Relaxed crystal structures

La3ThW6O24 (P1), no spin, relaxed in HSE06:
{"group": "P1", "cell": {"a": 7.086, "b": 7.163, "c": 23.228, "alpha": 101.04, "beta": 100.29, "gamma": 112.51}, "sites": [["Th", "1a", 0.945, 0.1803, 0.1953], ["Th", "1a", 0.6741, 0.4308, 0.9557], ["La", "1a", 0.0593, 0.8223, 0.8062], ["La", "1a", 0.3169, 0.562, 0.0483], ["La", "1a", 0.0614, 0.8089, 0.2972], ["La", "1a", 0.9452, 0.1951, 0.7044], ["La", "1a", 0.6962, 0.4472, 0.4526], ["La", "1a", 0.3102, 0.5553, 0.5486], ["W", "1a", 0.8715, 0.6067, 0.1267], ["W", "1a", 0.1096, 0.3923, 0.8776], ["W", "1a", 0.8865, 0.6218, 0.6267], ["W", "1a", 0.1212, 0.3791, 0.3728], ["W", "1a", 0.8289, 0.9858, 0.0177], ["W", "1a", 0.1696, -0.0004, 0.985], ["W", "1a", 0.8007, 0.005, 0.5217], ["W", "1a", 0.2029, 0.9943, 0.4766], ["W", "1a", 0.4954, 0.7009, 0.2255], ["W", "1a", 0.5051, 0.3102, 0.7755], ["W", "1a", 0.4915, 0.7033, 0.7289], ["W", "1a", 0.5101, 0.3009, 0.2691], ["O", "1a", 0.9682, 0.5298, 0.1913], ["O", "1a", 0.0313, 0.4627, 0.8101], ["O", "1a", 0.9677, 0.5486, 0.6929], ["O", "1a", 0.0326, 0.4403, 0.3041], ["O", "1a", 0.9209, 0.5074, 0.057], ["O", "1a", 0.0372, 0.4715, 0.9455], ["O", "1a", 0.9517, 0.5326, 0.5579], ["O", "1a", 0.0525, 0.469, 0.4402], ["O", "1a", 0.7702, 0.8843, 0.2314], ["O", "1a", 0.2319, 0.1416, 0.7723], ["O", "1a", 0.7642, 0.8733, 0.7326], ["O", "1a", 0.2344, 0.128, 0.2653], ["O", "1a", 0.6517, 0.7112, 0.0274], ["O", "1a", 0.3789, 0.2745, 0.9838], ["O", "1a", 0.6283, 0.7313, 0.517], ["O", "1a", 0.3738, 0.267, 0.4805], ["O", "1a", 0.8707, 0.7789, 0.9541], ["O", "1a", 0.1228, 0.202, 0.0491], ["O", "1a", 0.9081, 0.8294, 0.4635], ["O", "1a", 0.0957, 0.1688, 0.5343], ["O", "1a", 0.6757, 0.5912, 0.2798], ["O", "1a", 0.3297, 0.4089, 0.7159], ["O", "1a", 0.6661, 0.601, 0.7885], ["O", "1a", 0.3255, 0.4063, 0.2136], ["O", "1a", 0.7105, 0.0952, 0.9708], ["O", "1a", 0.2818, 0.8902, 0.0333], ["O", "1a", 0.6787, 0.0995, 0.4703], ["O", "1a", 0.3255, 0.9019, 0.5283], ["O", "1a", 0.4065, 0.821, 0.2798], ["O", "1a", 0.5993, 0.1842, 0.7243], ["O", "1a", 0.3988, 0.829, 0.7806], ["O", "1a", 0.6062, 0.178, 0.2172], ["O", "1a", 0.0034, 0.8826, 0.1484], ["O", "1a", -0.0059, 0.1191, 0.8582], ["O", "1a", 0.9915, 0.8965, 0.6436], ["O", "1a", 0.0195, 0.1049, 0.3579], ["O", "1a", 0.6012, 0.5208, 0.1221], ["O", "1a", 0.3884, 0.4896, 0.8969], ["O", "1a", 0.6089, 0.5188, 0.6093], ["O", "1a", 0.398, 0.4849, 0.389], ["O", "1a", 0.8132, 0.1025, 0.0997], ["O", "1a", 0.1945, 0.8951, 0.9076], ["O", "1a", 0.8026, 0.1347, 0.5948], ["O", "1a", 0.2008, 0.86, 0.4033], ["O", "1a", 0.3543, 0.7068, 0.156], ["O", "1a", 0.6348, 0.3116, 0.8497], ["O", "1a", 0.3574, 0.6982, 0.6556], ["O", "1a", 0.6412, 0.3046, 0.3417]]}

La4W6O23F (P-1), relaxed in HSE06:
{"group": "P-1", "cell": {"a": 13.38, "b": 7.247, "c": 12.514, "alpha": 113.5, "beta": 78.18, "gamma": 81.76}, "sites": [["La", "2i", 0.2262, 0.5964, 0.5997], ["La", "2i", 0.7297, 0.075, 0.5947], ["La", "2i", 0.8925, 0.5118, 0.9002], ["La", "2i", 0.3993, 0.0517, 0.9009], ["W", "2i", 0.8162, 0.7926, 0.2559], ["W", "2i", 0.3143, 0.3104, 0.2506], ["W", "2i", 0.9024, 0.0975, 0.0294], ["W", "2i", 0.3787, 0.6271, 0.0394], ["W", "2i", 0.5181, 0.1817, 0.4592], ["W", "2i", 0.0165, 0.678, 0.4559], ["O", "2i", 0.7842, 0.7355, 0.3844], ["O", "2i", 0.2887, 0.261, 0.3818], ["O", "2i", 0.9122, 0.6057, 0.1163], ["O", "2i", 0.415, 0.1177, 0.1158], ["O", "2i", 0.6495, 0.2212, 0.4664], ["O", "2i", 0.1488, 0.715, 0.457], ["O", "2i", 0.2949, 0.4441, 0.0254], ["F", "2i", 0.7815, 0.9405, 0.0279], ["O", "2i", 0.4872, 0.3418, 0.9341], ["O", "2i", 0.9728, 0.7983, 0.9476], ["O", "2i", 0.553, 0.038, 0.5665], ["O", "2i", 0.0504, 0.5455, 0.5694], ["O", "2i", 0.3702, 0.7322, 0.9381], ["O", "2i", 0.885, 0.1864, 0.9219], ["O", "2i", 0.4209, 0.404, 0.562], ["O", "2i", 0.9192, 0.9001, 0.5608], ["O", "2i", 0.8568, 0.0223, 0.3049], ["O", "2i", 0.3516, 0.5446, 0.2853], ["O", "2i", 0.6984, 0.8384, 0.2196], ["O", "2i", 0.1958, 0.3368, 0.2132], ["O", "2i", 0.3081, 0.8249, 0.1874], ["O", "2i", 0.8286, 0.2628, 0.1865], ["O", "2i", 0.5215, 0.1684, 0.3134], ["O", "2i", 0.0148, 0.6721, 0.3127]]}

La3ThW6O24 (P1), no spin, relaxed in HSE06:
{"group": "P1", "cell": {"a": 7.924, "b": 11.843, "c": 12.418, "alpha": 61.86, "beta": 89.18, "gamma": 89.18}, "sites": [["Th", "1a", 0.8691, 0.9274, 0.3922], ["Th", "1a", 0.6029, 0.927, 0.909], ["La", "1a", 0.1341, 0.0719, 0.6115], ["La", "1a", 0.3926, 0.0718, 0.0981], ["La", "1a", 0.3646, 0.4165, 0.4062], ["La", "1a", 0.6391, 0.5819, 0.5942], ["La", "1a", 0.8829, 0.5791, 0.0941], ["La", "1a", 0.1155, 0.4212, 0.9064], ["W", "1a", 0.8659, 0.7606, 0.7491], ["W", "1a", 0.127, 0.2395, 0.2527], ["W", "1a", 0.6172, 0.7424, 0.2534], ["W", "1a", 0.3838, 0.2617, 0.7494], ["W", "1a", 0.8943, 0.0596, 0.0363], ["W", "1a", 0.1035, 0.9315, 0.9672], ["W", "1a", 0.3731, 0.8807, 0.4522], ["W", "1a", 0.6354, 0.123, 0.5485], ["W", "1a", 0.6223, 0.417, 0.9571], ["W", "1a", 0.3787, 0.5823, 0.0413], ["W", "1a", 0.1344, 0.6319, 0.5397], ["W", "1a", 0.868, 0.3751, 0.4554], ["O", "1a", 0.5634, 0.5939, 0.3828], ["O", "1a", 0.4423, 0.4061, 0.6153], ["O", "1a", 0.6648, 0.7357, 0.1135], ["O", "1a", 0.3261, 0.2719, 0.8846], ["O", "1a", 0.9288, 0.9014, 0.612], ["O", "1a", 0.0579, 0.0938, 0.3835], ["O", "1a", 0.8057, 0.7708, 0.8851], ["O", "1a", 0.1821, 0.2345, 0.1148], ["O", "1a", 0.5964, 0.8304, 0.462], ["O", "1a", 0.4171, 0.1769, 0.541], ["O", "1a", 0.6586, 0.0016, 0.0534], ["O", "1a", 0.3453, 0.974, 0.9596], ["O", "1a", 0.9149, 0.6887, 0.5334], ["O", "1a", 0.0851, 0.3193, 0.4629], ["O", "1a", 0.8411, 0.4581, 0.9683], ["O", "1a", 0.1591, 0.542, 0.0308], ["O", "1a", 0.8765, 0.0021, 0.9054], ["O", "1a", 0.1167, 0.9873, 0.0989], ["O", "1a", 0.8453, 0.1764, 0.5763], ["O", "1a", 0.1521, 0.8313, 0.4273], ["O", "1a", 0.5982, 0.5059, 0.0667], ["O", "1a", 0.4015, 0.4928, 0.9329], ["O", "1a", 0.6541, 0.321, 0.4305], ["O", "1a", 0.354, 0.6825, 0.5583], ["O", "1a", 0.9381, 0.2194, 0.9421], ["O", "1a", 0.0555, 0.772, 0.0627], ["O", "1a", 0.8339, 0.434, 0.5586], ["O", "1a", 0.1655, 0.5711, 0.4384], ["O", "1a", 0.59, 0.2571, 0.0581], ["O", "1a", 0.4177, 0.743, 0.9408], ["O", "1a", 0.6773, 0.0676, 0.443], ["O", "1a", 0.3345, 0.9294, 0.5614], ["O", "1a", 0.7971, 0.7941, 0.2971], ["O", "1a", 0.2066, 0.2051, 0.7104], ["O", "1a", 0.4425, 0.8399, 0.2416], ["O", "1a", 0.5554, 0.154, 0.7815], ["O", "1a", 0.6945, 0.6888, 0.7187], ["O", "1a", 0.3019, 0.304, 0.2881], ["O", "1a", 0.0373, 0.6554, 0.7867], ["O", "1a", 0.9585, 0.3473, 0.2183], ["O", "1a", 0.8639, 0.0459, 0.199], ["O", "1a", 0.1382, 0.9442, 0.8114], ["O", "1a", 0.374, 0.0243, 0.3122], ["O", "1a", 0.6272, 0.9833, 0.6949], ["O", "1a", 0.6312, 0.4279, 0.8093], ["O", "1a", 0.3688, 0.569, 0.1894], ["O", "1a", 0.1313, 0.497, 0.6865], ["O", "1a", 0.8706, 0.5128, 0.3099]]}

La3ThW6O24 (P1), relaxed in HSE06:
{"group": "P1", "cell": {"a": 7.924, "b": 11.843, "c": 12.418, "alpha": 61.86, "beta": 89.18, "gamma": 89.18}, "sites": [["Th", "1a", 0.8691, 0.9274, 0.3922], ["Th", "1a", 0.6028, 0.927, 0.909], ["La", "1a", 0.1341, 0.0719, 0.6115], ["La", "1a", 0.3926, 0.0718, 0.0981], ["La", "1a", 0.3646, 0.4165, 0.4062], ["La", "1a", 0.639, 0.5819, 0.5941], ["La", "1a", 0.8829, 0.5791, 0.0941], ["La", "1a", 0.1155, 0.4212, 0.9064], ["W", "1a", 0.8659, 0.7606, 0.7491], ["W", "1a", 0.127, 0.2395, 0.2528], ["W", "1a", 0.6172, 0.7424, 0.2534], ["W", "1a", 0.3838, 0.2617, 0.7494], ["W", "1a", 0.8943, 0.0596, 0.0364], ["W", "1a", 0.1035, 0.9315, 0.9672], ["W", "1a", 0.3731, 0.8807, 0.4522], ["W", "1a", 0.6354, 0.123, 0.5485], ["W", "1a", 0.6223, 0.417, 0.9571], ["W", "1a", 0.3787, 0.5823, 0.0413], ["W", "1a", 0.1344, 0.6319, 0.5397], ["W", "1a", 0.868, 0.3751, 0.4554], ["O", "1a", 0.5634, 0.594, 0.3828], ["O", "1a", 0.4423, 0.4061, 0.6153], ["O", "1a", 0.6648, 0.7357, 0.1135], ["O", "1a", 0.3261, 0.2719, 0.8846], ["O", "1a", 0.9288, 0.9014, 0.612], ["O", "1a", 0.0579, 0.0938, 0.3835], ["O", "1a", 0.8057, 0.7707, 0.8851], ["O", "1a", 0.1821, 0.2345, 0.1148], ["O", "1a", 0.5964, 0.8304, 0.462], ["O", "1a", 0.4171, 0.1769, 0.541], ["O", "1a", 0.6586, 0.0016, 0.0534], ["O", "1a", 0.3453, 0.974, 0.9596], ["O", "1a", 0.9148, 0.6887, 0.5334], ["O", "1a", 0.0851, 0.3192, 0.463], ["O", "1a", 0.841, 0.4581, 0.9683], ["O", "1a", 0.1591, 0.542, 0.0308], ["O", "1a", 0.8765, 0.0021, 0.9054], ["O", "1a", 0.1167, 0.9873, 0.0989], ["O", "1a", 0.8453, 0.1764, 0.5763], ["O", "1a", 0.1521, 0.8313, 0.4273], ["O", "1a", 0.5982, 0.5059, 0.0667], ["O", "1a", 0.4015, 0.4928, 0.9329], ["O", "1a", 0.6541, 0.321, 0.4305], ["O", "1a", 0.354, 0.6825, 0.5583], ["O", "1a", 0.938, 0.2194, 0.9421], ["O", "1a", 0.0555, 0.772, 0.0627], ["O", "1a", 0.8338, 0.4341, 0.5586], ["O", "1a", 0.1655, 0.5711, 0.4384], ["O", "1a", 0.59, 0.257, 0.0581], ["O", "1a", 0.4176, 0.743, 0.9408], ["O", "1a", 0.6773, 0.0676, 0.443], ["O", "1a", 0.3345, 0.9294, 0.5614], ["O", "1a", 0.7971, 0.7941, 0.2971], ["O", "1a", 0.2066, 0.2051, 0.7104], ["O", "1a", 0.4425, 0.8399, 0.2416], ["O", "1a", 0.5554, 0.154, 0.7815], ["O", "1a", 0.6945, 0.6888, 0.7187], ["O", "1a", 0.302, 0.304, 0.2882], ["O", "1a", 0.0372, 0.6554, 0.7867], ["O", "1a", 0.9585, 0.3473, 0.2183], ["O", "1a", 0.8638, 0.0459, 0.199], ["O", "1a", 0.1381, 0.9442, 0.8114], ["O", "1a", 0.374, 0.0243, 0.3122], ["O", "1a", 0.6272, 0.9833, 0.6949], ["O", "1a", 0.6312, 0.4279, 0.8093], ["O", "1a", 0.3688, 0.569, 0.1894], ["O", "1a", 0.1313, 0.497, 0.6865], ["O", "1a", 0.8706, 0.5128, 0.3099]]}

La3ThW6O24 (P1), relaxed in HSEsol:
{"group": "P1", "cell": {"a": 7.859, "b": 11.667, "c": 12.294, "alpha": 61.7, "beta": 89.04, "gamma": 89.14}, "sites": [["Th", "1a", 0.8725, 0.9294, 0.3949], ["Th", "1a", 0.5998, 0.9225, 0.9096], ["La", "1a", 0.1365, 0.0712, 0.6103], ["La", "1a", 0.3876, 0.0725, 0.0981], ["La", "1a", 0.3688, 0.4211, 0.403], ["La", "1a", 0.64, 0.5841, 0.5904], ["La", "1a", 0.8772, 0.5764, 0.0959], ["La", "1a", 0.1108, 0.4196, 0.9055], ["W", "1a", 0.863, 0.7613, 0.7491], ["W", "1a", 0.1337, 0.2378, 0.2533], ["W", "1a", 0.6185, 0.7584, 0.2478], ["W", "1a", 0.3845, 0.2627, 0.7485], ["W", "1a", 0.8895, 0.0569, 0.0416], ["W", "1a", 0.0982, 0.9297, 0.9685], ["W", "1a", 0.375, 0.8856, 0.4444], ["W", "1a", 0.6369, 0.1233, 0.5494], ["W", "1a", 0.6184, 0.4155, 0.9549], ["W", "1a", 0.3732, 0.5818, 0.04], ["W", "1a", 0.1365, 0.6324, 0.5378], ["W", "1a", 0.8738, 0.3751, 0.457], ["O", "1a", 0.5692, 0.6043, 0.3756], ["O", "1a", 0.4438, 0.4077, 0.6111], ["O", "1a", 0.6552, 0.7346, 0.1141], ["O", "1a", 0.3257, 0.272, 0.885], ["O", "1a", 0.9275, 0.9038, 0.6105], ["O", "1a", 0.0622, 0.0937, 0.3891], ["O", "1a", 0.8032, 0.7682, 0.8882], ["O", "1a", 0.1822, 0.2343, 0.1123], ["O", "1a", 0.5997, 0.8347, 0.4584], ["O", "1a", 0.4182, 0.1779, 0.5424], ["O", "1a", 0.6577, -0.0188, 0.0718], ["O", "1a", 0.3413, 0.9724, 0.9607], ["O", "1a", 0.9165, 0.69, 0.535], ["O", "1a", 0.0916, 0.3176, 0.4639], ["O", "1a", 0.8362, 0.4599, 0.9664], ["O", "1a", 0.1533, 0.5409, 0.0285], ["O", "1a", 0.8707, 0.0013, 0.9072], ["O", "1a", 0.1124, 0.986, 0.1012], ["O", "1a", 0.8482, 0.1756, 0.5785], ["O", "1a", 0.1529, 0.8338, 0.423], ["O", "1a", 0.5916, 0.502, 0.0686], ["O", "1a", 0.3976, 0.4916, 0.9306], ["O", "1a", 0.6572, 0.3227, 0.4316], ["O", "1a", 0.3567, 0.6842, 0.5536], ["O", "1a", 0.931, 0.219, 0.9428], ["O", "1a", 0.0509, 0.7681, 0.0656], ["O", "1a", 0.8397, 0.4358, 0.5601], ["O", "1a", 0.165, 0.5717, 0.4349], ["O", "1a", 0.59, 0.2525, 0.0567], ["O", "1a", 0.4144, 0.7439, 0.9355], ["O", "1a", 0.6773, 0.0707, 0.4408], ["O", "1a", 0.3357, 0.9281, 0.5589], ["O", "1a", 0.8069, 0.7989, 0.2943], ["O", "1a", 0.2064, 0.203, 0.7123], ["O", "1a", 0.4362, 0.8462, 0.2556], ["O", "1a", 0.5567, 0.1526, 0.783], ["O", "1a", 0.6907, 0.6889, 0.7187], ["O", "1a", 0.3085, 0.3083, 0.2836], ["O", "1a", 0.0352, 0.6553, 0.7844], ["O", "1a", 0.9626, 0.3453, 0.2198], ["O", "1a", 0.8652, 0.0536, 0.1999], ["O", "1a", 0.1319, 0.9401, 0.8129], ["O", "1a", 0.3674, 0.0385, 0.3088], ["O", "1a", 0.629, 0.9785, 0.6958], ["O", "1a", 0.6288, 0.4258, 0.8064], ["O", "1a", 0.36, 0.5737, 0.1866], ["O", "1a", 0.1369, 0.4946, 0.6855], ["O", "1a", 0.8763, 0.5136, 0.3101]]}

La3ThW6O24 (P-1), relaxed in HSE06:
{"group": "P-1", "cell": {"a": 7.903, "b": 11.679, "c": 12.378, "alpha": 63.11, "beta": 91.73, "gamma": 91.04}, "sites": [["Th", "2i", 0.6143, 0.9234, 0.9104], ["La", "2i", 0.1307, 0.0735, 0.5992], ["La", "2i", 0.6385, 0.5875, 0.596], ["La", "2i", 0.8856, 0.5727, 0.0978], ["W", "2i", 0.8957, 0.7779, 0.7583], ["W", "2i", 0.3859, 0.2558, 0.7504], ["W", "2i", 0.1116, 0.9128, 0.9594], ["W", "2i", 0.6309, 0.1201, 0.5539], ["W", "2i", 0.6174, 0.4201, 0.954], ["W", "2i", 0.1326, 0.6274, 0.5408], ["O", "2i", 0.4329, 0.3999, 0.6161], ["O", "2i", 0.3284, 0.266, 0.8856], ["O", "2i", 0.9399, 0.9062, 0.6081], ["O", "2i", 0.8, 0.7678, 0.8978], ["O", "2i", 0.4153, 0.1768, 0.5475], ["O", "2i", 0.3476, 0.9724, 0.9506], ["O", "2i", 0.9154, 0.683, 0.5292], ["O", "2i", 0.8346, 0.471, 0.9608], ["O", "2i", 0.8874, 0.9923, 0.9355], ["O", "2i", 0.845, 0.1761, 0.5802], ["O", "2i", 0.4035, 0.5017, 0.9249], ["O", "2i", 0.3493, 0.6837, 0.5679], ["O", "2i", 0.0906, 0.7527, 0.0617], ["O", "2i", 0.8323, 0.4361, 0.5593], ["O", "2i", 0.4179, 0.7412, 0.9448], ["O", "2i", 0.3407, 0.937, 0.5511], ["O", "2i", 0.2077, 0.1821, 0.7227], ["O", "2i", 0.5628, 0.1542, 0.7854], ["O", "2i", 0.7296, 0.7023, 0.7163], ["O", "2i", 0.0574, 0.6657, 0.7979], ["O", "2i", 0.0776, 0.9137, 0.8039], ["O", "2i", 0.6325, 0.9813, 0.7011], ["O", "2i", 0.6184, 0.4298, 0.8068], ["O", "2i", 0.1293, 0.4954, 0.688]]}

La4W6O23F (Pc), relaxed in HSE06:
{"group": "Pc", "cell": {"a": 7.94, "b": 11.905, "c": 11.718, "beta": 109.47}, "sites": [["La", "2a", 0.1816, 0.1271, 0.0952], ["La", "2a", 0.8207, 0.1266, 0.4053], ["La", "2a", 0.6837, 0.6317, 0.0948], ["La", "2a", 0.3197, 0.6283, 0.4053], ["W", "2a", -0.0006, 0.8809, 0.2494], ["W", "2a", 0.5019, 0.3824, 0.2498], ["W", "2a", 0.1411, 0.3481, 0.5205], ["W", "2a", 0.8486, 0.3538, 0.9559], ["W", "2a", 0.6529, 0.851, 0.5436], ["W", "2a", 0.3503, 0.853, 0.954], ["O", "2a", 0.012, 0.0404, 0.883], ["O", "2a", 0.9912, 0.0408, 0.616], ["O", "2a", 0.507, 0.5392, 0.882], ["O", "2a", 0.4853, 0.5392, 0.6152], ["O", "2a", 0.073, 0.3055, 0.9667], ["O", "2a", 0.9295, 0.2927, 0.5424], ["O", "2a", 0.5736, 0.8059, 0.9642], ["O", "2a", 0.4296, 0.8016, 0.5357], ["O", "2a", 0.1143, 0.2148, 0.4157], ["O", "2a", 0.8826, 0.2125, 0.0672], ["O", "2a", 0.6183, 0.7092, 0.433], ["O", "2a", 0.3781, 0.7146, 0.0653], ["O", "2a", 0.1315, 0.4624, 0.4277], ["O", "2a", 0.8628, 0.4642, 0.0556], ["O", "2a", 0.6381, 0.9594, 0.4417], ["O", "2a", 0.3568, 0.96, 0.0561], ["O", "2a", 0.1876, 0.2061, 0.7849], ["O", "2a", 0.8066, 0.2008, 0.7207], ["O", "2a", 0.6939, 0.7009, 0.7844], ["O", "2a", 0.3148, 0.7049, 0.7187], ["F", "2a", 0.2073, 0.4168, 0.6872], ["O", "2a", 0.7786, 0.4147, 0.8094], ["O", "2a", 0.7209, 0.9142, 0.6887], ["O", "2a", 0.2822, 0.9173, 0.8088]]}
